Relaxed structures from a DFT study of CH3CH(CH3)CH3 adsorbed on Al/Co-terminated CoAl(110)

They can include metastable forms and reference structures, such as a clean host or a free molecule. Learned potentials proposed many of the starting structures, and made any amorphous part.

A slab (Al32C4Co32H10), relaxed in rev-vdW-DF2 with the first 32 atoms held:
78
Lattice="9.8332 0 0 -3.2777 9.2708 0 0 0 25" pbc="T T F"
Al 0 0 6
Co 2.458 0 6
Al 4.917 0 6
Co 7.375 0 6
Co -0.819 2.318 6
Al 1.639 2.318 6
Co 4.097 2.318 6
Al 6.555 2.318 6
Al -1.639 4.635 6
Co 0.819 4.635 6
Al 3.278 4.635 6
Co 5.736 4.635 6
Co -2.458 6.953 6
Al 0 6.953 6
Co 2.458 6.953 6
Al 4.917 6.953 6
Co 0.819 1.159 8.007
Al 3.278 1.159 8.007
Co 5.736 1.159 8.007
Al 8.194 1.159 8.007
Al 0 3.477 8.007
Co 2.458 3.477 8.007
Al 4.917 3.477 8.007
Co 7.375 3.477 8.007
Co -0.819 5.794 8.007
Al 1.639 5.794 8.007
Co 4.097 5.794 8.007
Al 6.555 5.794 8.007
Al -1.639 8.112 8.007
Co 0.819 8.112 8.007
Al 3.278 8.112 8.007
Co 5.736 8.112 8.007
Co 2.451 0.005 10.002
Al 4.917 0 10.019
Co -0.813 2.313 10.003
Al 1.639 2.319 10.029
Co 4.098 2.32 9.995
Al 6.555 2.317 10.018
Al -1.638 4.636 10.018
Co 0.822 4.637 9.994
Al 3.28 4.639 10.017
Co 5.739 4.634 9.998
Al 4.914 6.95 10.017
Al 0 6.953 10.019
Co 2.456 6.955 9.998
Co 7.373 6.951 9.994
Co 4.096 9.268 9.994
Al 6.555 9.27 10.029
Co 5.736 1.159 11.944
Co 2.47 3.493 11.94
Co 7.38 3.473 11.941
Co -0.819 5.794 11.944
Co 4.098 5.795 11.945
Co 0.815 8.116 11.943
Co 5.724 8.095 11.94
Co 0.82 1.159 11.989
Al 3.292 1.165 12.111
Al 8.181 1.15 12.112
Al 0.003 3.492 12.111
Al 4.924 3.48 12.146
Al 1.639 5.803 12.147
Al 6.555 5.786 12.146
Al -1.641 8.097 12.112
Al 3.271 8.109 12.148
H 0.824 1.152 13.998
C 0.838 1.154 15.142
H 8.497 1.344 15.245
H 3.008 1.392 15.22
H -0.472 2.902 15.23
H 2.108 2.929 15.158
H 6.54 8.418 15.203
H -1.51 8.45 15.223
C -0.431 1.864 15.598
C 2.095 1.905 15.565
C -2.416 8.966 15.582
H -0.471 1.896 16.699
H 2.145 1.973 16.664
H -2.422 8.9 16.683

A slab (Al32C4Co32H10), relaxed in rev-vdW-DF2 with the first 32 atoms held:
78
Lattice="9.8332 0 0 -3.2777 9.2708 0 0 0 25" pbc="T T F"
Al 0 0 6
Co 2.458 0 6
Al 4.917 0 6
Co 7.375 0 6
Co -0.819 2.318 6
Al 1.639 2.318 6
Co 4.097 2.318 6
Al 6.555 2.318 6
Al -1.639 4.635 6
Co 0.819 4.635 6
Al 3.278 4.635 6
Co 5.736 4.635 6
Co -2.458 6.953 6
Al 0 6.953 6
Co 2.458 6.953 6
Al 4.917 6.953 6
Co 0.819 1.159 8.007
Al 3.278 1.159 8.007
Co 5.736 1.159 8.007
Al 8.194 1.159 8.007
Al 0 3.477 8.007
Co 2.458 3.477 8.007
Al 4.917 3.477 8.007
Co 7.375 3.477 8.007
Co -0.819 5.794 8.007
Al 1.639 5.794 8.007
Co 4.097 5.794 8.007
Al 6.555 5.794 8.007
Al -1.639 8.112 8.007
Co 0.819 8.112 8.007
Al 3.278 8.112 8.007
Co 5.736 8.112 8.007
Al 0.002 0.004 10.017
Al 4.917 0 10.018
Co 7.377 0.002 9.994
Al 1.636 2.314 10.017
Co 4.095 2.316 9.995
Al 6.555 2.318 10.019
Co 9.011 2.32 9.998
Al -1.639 4.636 10.019
Co 0.818 4.633 9.994
Al 3.277 4.635 10.029
Co 5.729 4.64 10.002
Co 2.465 6.948 10.003
Co -2.458 6.956 9.995
Al 0 6.952 10.018
Al 4.917 6.954 10.029
Co -0.817 9.269 9.998
Co 0.82 1.159 11.945
Co 5.736 1.159 11.944
Co 2.446 3.46 11.94
Co 7.37 3.48 11.943
Co -0.82 5.794 11.944
Co 0.824 8.109 11.941
Co 5.747 8.129 11.94
Co 4.097 5.794 11.989
Al 3.277 1.151 12.146
Al 8.195 1.167 12.147
Al -0.007 3.474 12.148
Al 4.914 3.462 12.113
Al 1.625 5.785 12.112
Al 6.569 5.801 12.112
Al -1.631 8.115 12.146
Al 3.28 8.128 12.111
H 4.094 5.795 14.005
C 4.101 5.797 15.148
H 3.291 3.772 15.205
H 5.073 3.843 15.233
H 1.922 5.937 15.24
H 6.264 6.085 15.238
H 2.75 7.515 15.231
H 5.33 7.601 15.174
C 4.154 4.338 15.588
C 2.813 6.478 15.598
C 5.338 6.576 15.579
H 4.144 4.272 16.689
H 2.767 6.508 16.699
H 5.381 6.643 16.679

A slab (Al32C4Co32H10), relaxed in rev-vdW-DF2 with the first 32 atoms held:
78
Lattice="9.8332 0 0 -3.2777 9.2708 0 0 0 25" pbc="T T F"
Al 0 0 6
Co 2.458 0 6
Al 4.917 0 6
Co 7.375 0 6
Co -0.819 2.318 6
Al 1.639 2.318 6
Co 4.097 2.318 6
Al 6.555 2.318 6
Al -1.639 4.635 6
Co 0.819 4.635 6
Al 3.278 4.635 6
Co 5.736 4.635 6
Co -2.458 6.953 6
Al 0 6.953 6
Co 2.458 6.953 6
Al 4.917 6.953 6
Co 0.819 1.159 8.007
Al 3.278 1.159 8.007
Co 5.736 1.159 8.007
Al 8.194 1.159 8.007
Al 0 3.477 8.007
Co 2.458 3.477 8.007
Al 4.917 3.477 8.007
Co 7.375 3.477 8.007
Co -0.819 5.794 8.007
Al 1.639 5.794 8.007
Co 4.097 5.794 8.007
Al 6.555 5.794 8.007
Al -1.639 8.112 8.007
Co 0.819 8.112 8.007
Al 3.278 8.112 8.007
Co 5.736 8.112 8.007
Al 0 0 10.019
Al 4.916 -0.001 10.029
Co 7.368 0.005 10.002
Co -0.818 2.32 9.994
Al 1.639 2.317 10.018
Co 4.104 2.313 10.003
Al 6.556 2.319 10.029
Al -1.637 4.639 10.017
Co 0.822 4.633 9.998
Al 3.278 4.636 10.018
Co 5.738 4.637 9.994
Al -0.003 6.949 10.017
Co 2.456 6.952 9.995
Al 4.916 6.953 10.019
Co 7.372 6.955 9.998
Co -0.82 9.268 9.994
Co 0.819 1.159 11.944
Co 2.463 3.473 11.941
Co 7.387 3.493 11.94
Co -0.82 5.793 11.945
Co 4.097 5.794 11.944
Co 0.807 8.096 11.94
Co 5.731 8.115 11.943
Co 5.736 1.158 11.989
Al 3.264 1.151 12.111
Al 8.208 1.166 12.113
Al 0.007 3.479 12.147
Al 4.921 3.492 12.113
Al 1.638 5.786 12.145
Al 6.556 5.802 12.148
Al -1.647 8.109 12.146
Al 3.277 8.097 12.111
H 5.739 1.15 14.008
H 7.877 0.719 15.236
C 5.734 1.136 15.152
H 3.72 1.983 15.232
H 7.469 2.457 15.231
H 2.755 8.245 15.235
H 1.046 8.74 15.158
H 5.023 3.198 15.252
C 7.153 1.467 15.6
C 4.735 2.194 15.604
C 2.032 9.005 15.573
H 7.211 1.48 16.701
H 4.69 2.226 16.705
H 1.969 8.94 16.672

A slab (Al32C4Co32H10), relaxed in rev-vdW-DF2 with the first 32 atoms held:
78
Lattice="9.8332 0 0 -3.2777 9.2708 0 0 0 25" pbc="T T F"
Al 0 0 6
Co 2.458 0 6
Al 4.917 0 6
Co 7.375 0 6
Co -0.819 2.318 6
Al 1.639 2.318 6
Co 4.097 2.318 6
Al 6.555 2.318 6
Al -1.639 4.635 6
Co 0.819 4.635 6
Al 3.278 4.635 6
Co 5.736 4.635 6
Co -2.458 6.953 6
Al 0 6.953 6
Co 2.458 6.953 6
Al 4.917 6.953 6
Co 0.819 1.159 8.007
Al 3.278 1.159 8.007
Co 5.736 1.159 8.007
Al 8.194 1.159 8.007
Al 0 3.477 8.007
Co 2.458 3.477 8.007
Al 4.917 3.477 8.007
Co 7.375 3.477 8.007
Co -0.819 5.794 8.007
Al 1.639 5.794 8.007
Co 4.097 5.794 8.007
Al 6.555 5.794 8.007
Al -1.639 8.112 8.007
Co 0.819 8.112 8.007
Al 3.278 8.112 8.007
Co 5.736 8.112 8.007
Al 4.916 0 10.018
Co 7.372 0.002 9.998
Al 1.638 2.317 10.029
Co 4.09 2.323 10.003
Al 6.555 2.319 10.018
Co 9.013 2.315 9.995
Al -1.639 4.635 10.019
Co 0.826 4.631 10.002
Al 3.278 4.636 10.029
Co 5.737 4.638 9.994
Co -2.456 6.951 9.998
Al 0 6.953 10.019
Co 2.46 6.955 9.995
Al 4.919 6.957 10.017
Co -0.822 9.269 9.994
Al 6.553 9.267 10.017
Co 0.807 1.142 11.94
Co 5.731 1.163 11.941
Co 7.375 3.477 11.944
Co -0.815 5.791 11.943
Co 4.109 5.811 11.94
Co 0.819 8.112 11.944
Co 5.736 8.112 11.945
Co 2.458 3.477 11.989
Al 3.274 1.144 12.113
Al 8.187 1.156 12.146
Al -0.014 3.47 12.112
Al 4.93 3.485 12.113
Al 1.64 5.81 12.112
Al 6.563 5.797 12.147
Al -1.639 8.104 12.148
Al 3.278 8.12 12.146
H 2.451 3.485 14.006
C 2.443 3.493 15.149
H 3.528 1.599 15.249
H 0.973 1.882 15.192
H 4.579 3.037 15.244
H 0.262 3.517 15.233
H 3.528 5.387 15.184
H 1.755 5.564 15.228
C 3.619 2.637 15.606
C 1.107 2.903 15.584
C 2.598 4.947 15.579
H 3.661 2.611 16.708
H 1.051 2.857 16.684
H 2.628 5.018 16.679

A slab (Al32C4Co32H10), relaxed in rev-vdW-DF2 with the first 32 atoms held:
78
Lattice="9.8332 0 0 -3.2777 9.2708 0 0 0 25" pbc="T T F"
Al 0 0 6
Co 2.458 0 6
Al 4.917 0 6
Co 7.375 0 6
Co -0.819 2.318 6
Al 1.639 2.318 6
Co 4.097 2.318 6
Al 6.555 2.318 6
Al -1.639 4.635 6
Co 0.819 4.635 6
Al 3.278 4.635 6
Co 5.736 4.635 6
Co -2.458 6.953 6
Al 0 6.953 6
Co 2.458 6.953 6
Al 4.917 6.953 6
Co 0.819 1.159 8.007
Al 3.278 1.159 8.007
Co 5.736 1.159 8.007
Al 8.194 1.159 8.007
Al 0 3.477 8.007
Co 2.458 3.477 8.007
Al 4.917 3.477 8.007
Co 7.375 3.477 8.007
Co -0.819 5.794 8.007
Al 1.639 5.794 8.007
Co 4.097 5.794 8.007
Al 6.555 5.794 8.007
Al -1.639 8.112 8.007
Co 0.819 8.112 8.007
Al 3.278 8.112 8.007
Co 5.736 8.112 8.007
Al -0.001 -0.001 10.029
Co 2.452 0.005 10.002
Al 4.917 0 10.019
Co -0.813 2.313 10.003
Al 1.639 2.318 10.029
Co 4.098 2.32 9.995
Al 6.555 2.317 10.018
Al -1.638 4.636 10.018
Co 0.822 4.637 9.994
Al 3.28 4.639 10.017
Co 5.739 4.634 9.998
Al 4.914 6.95 10.017
Al 0 6.953 10.019
Co 2.456 6.955 9.998
Co 7.373 6.951 9.995
Co 4.096 9.268 9.994
Co 5.736 1.159 11.944
Co 2.47 3.493 11.941
Co 7.38 3.473 11.941
Co -0.82 5.794 11.944
Co 4.097 5.794 11.945
Co 0.815 8.116 11.943
Co 5.725 8.095 11.94
Co 0.82 1.158 11.989
Al 3.291 1.165 12.112
Al 8.181 1.15 12.113
Al 0.003 3.492 12.112
Al 4.924 3.48 12.146
Al 1.639 5.803 12.147
Al 6.555 5.786 12.147
Al -1.641 8.097 12.113
Al 3.271 8.109 12.148
H 0.823 1.156 14.012
C 0.832 1.154 15.155
H 3.002 1.383 15.241
H -0.471 2.908 15.245
H 2.109 2.924 15.184
H -1.525 8.446 15.236
H 6.525 8.422 15.207
H 8.491 1.354 15.251
C -0.436 1.869 15.609
C 2.09 1.898 15.586
C -2.431 8.965 15.592
H -0.48 1.897 16.711
H 2.138 1.96 16.686
H -2.443 8.897 16.693
